Relaxed structures: Cmce CoGe2(201) on Im-3m Mo(110)

1 cell of CoGe2(201) on 6 of Mo(110), with [010] along [1-1-1]; the film is strained by −0.5% and −2.3% in the plane and +1.3% along its normal. The learned potential PET-MAD placed the film on the substrate, for up to three pairs of terminations. DFT then relaxed up to 6 Å on each side of the interface, with the rest of the substrate held and the rest of the film rigid, and the same atoms of each slab alone.

The interface (12 Co, 24 Ge and 36 Mo atoms), relaxed in r2SCAN+rVV10:
72
Lattice="5.4539 0 0 -2.727 7.713 0 0 0 38.4" pbc="T T F"
Mo 0.908 1.288 7.578
Mo 3.635 1.288 7.578
Mo -0.001 3.859 7.578
Mo 2.726 3.859 7.578
Mo -0.91 6.43 7.578
Mo 1.817 6.43 7.578
Mo 0 0 9.698
Mo 2.727 0 9.698
Mo -0.909 2.571 9.698
Mo 1.818 2.571 9.698
Mo -1.818 5.142 9.698
Mo 0.909 5.142 9.698
Mo 0.909 1.286 11.924
Mo 3.636 1.286 11.924
Mo 0 3.857 11.924
Mo 2.727 3.857 11.924
Mo -0.909 6.428 11.924
Mo 1.818 6.428 11.924
Mo 0.01 0.002 14.145
Mo 2.736 0.016 14.15
Mo -0.9 2.58 14.145
Mo 1.816 2.584 14.15
Mo -1.807 5.156 14.144
Mo 0.915 5.154 14.152
Mo 0.92 1.305 16.364
Mo 3.655 1.295 16.356
Mo 0.005 3.869 16.379
Mo 2.739 3.867 16.373
Mo -0.895 6.439 16.369
Mo 1.823 6.44 16.364
Mo 2.738 0.054 18.539
Mo -0.881 2.587 18.538
Mo 3.629 5.142 18.53
Mo 0.066 0.04 18.582
Mo 1.88 2.636 18.611
Mo 0.993 5.207 18.604
Ge -0.562 6.064 20.555
Co -1.229 3.64 20.744
Co 1.43 7.274 20.738
Ge 0.18 1.561 20.779
Ge 2.909 1.595 20.812
Ge 2.285 5.044 20.975
Ge 0.582 3.847 22.361
Co -1.322 5.359 22.669
Co 1.459 1.614 22.768
Ge 0.077 7.339 22.835
Ge 2.762 7.32 22.762
Ge 3.308 3.144 23.074
Ge -0.432 1.859 24.348
Co 1.43 3.348 24.623
Ge 0.074 5.332 24.718
Ge 2.811 5.343 24.724
Co 1.44 7.34 24.812
Ge 2.299 1.146 25.079
Ge -2.145 7.603 26.319
Co 4.161 1.388 26.631
Ge 0.06 3.37 26.674
Ge 2.776 3.36 26.681
Co -1.289 5.324 26.738
Ge 0.592 6.848 27.026
Ge 2.297 5.598 28.337
Co -1.287 7.104 28.493
Co 1.416 3.337 28.627
Ge 0.097 1.354 28.651
Ge 2.809 1.357 28.67
Ge -0.488 4.909 29.066
Ge 3.078 3.473 30.399
Co 1.418 5.143 30.453
Co 4.215 1.357 30.566
Ge 2.84 7.092 30.649
Ge 0.032 7.134 30.672
Ge 0.229 3.139 30.901

The strained slab of Cmce CoGe2(201) alone (12 Co and 24 Ge atoms), relaxed in r2SCAN+rVV10:
36
Lattice="5.4539 0 0 -2.727 7.713 0 0 0 24" pbc="T T F"
Ge -0.083 5.627 6.774
Ge 0.203 1.552 7.059
Ge 2.889 1.618 7.102
Co 1.48 7.323 7.121
Co -1.165 3.571 7.214
Ge 2.594 5.214 7.325
Ge 0.742 3.822 8.595
Ge -2.546 7.354 9.04
Co -1.146 5.36 9.06
Ge 0.17 7.357 9.074
Co 1.548 1.616 9.21
Ge 3.422 3.126 9.369
Ge -0.328 1.895 10.687
Co 1.547 3.418 10.92
Ge 0.198 5.373 11.037
Ge 2.933 5.379 11.024
Co 1.554 7.363 11.084
Ge 2.413 1.155 11.389
Ge -2.047 7.628 12.618
Co 4.259 1.413 12.93
Ge 0.158 3.396 12.973
Ge 2.874 3.385 12.98
Co -1.191 5.35 13.037
Ge 0.69 6.874 13.325
Ge 2.395 5.623 14.636
Co -1.189 7.129 14.792
Ge 0.195 1.379 14.95
Co 1.514 3.362 14.926
Ge 2.908 1.382 14.969
Ge -0.39 4.935 15.365
Ge 3.176 3.498 16.698
Co 1.516 5.169 16.752
Co 4.313 1.382 16.865
Ge -2.516 7.117 16.948
Ge 0.131 7.159 16.971
Ge 0.327 3.164 17.2
